Relaxed crystal structures

HgInPSe (Pmn21), relaxed in r2SCAN+rVV10:
{"group": "Pmn2_1", "cell": {"a": 4.196, "b": 8.531, "c": 6.015}, "sites": [["In", "2a", 0, 0.1237, 0], ["P", "2a", 0, 0.8888, 0.7374], ["Se", "2a", 0, 0.3848, 0.7721], ["Hg", "2a", 0, 0.6702, 1.0029]]}
